Relaxed crystal structures

Hf8N7 (Fm-3m), no spin, relaxed in r2SCAN:
{"group": "Fm-3m", "cell": {"a": 9.044}, "sites": [["Hf", "24e", 0.2513, 0, 0], ["Hf", "8c", 0.25, 0.25, 0.25], ["N", "4b", 0.5, 0.5, 0.5], ["N", "24d", 0, 0.25, 0.25]]}

Hf3N2 (P63mc), relaxed in r2SCAN:
{"group": "P6_3mc", "cell": {"a": 3.195, "c": 15.684}, "sites": [["Hf", "2b", "1/3", "2/3", 0], ["Hf", "2b", "1/3", "2/3", 0.6679], ["Hf", "2a", 0, 0, 0.3379], ["N", "2a", 0, 0, 0.0889], ["N", "2b", "1/3", "2/3", 0.251]]}
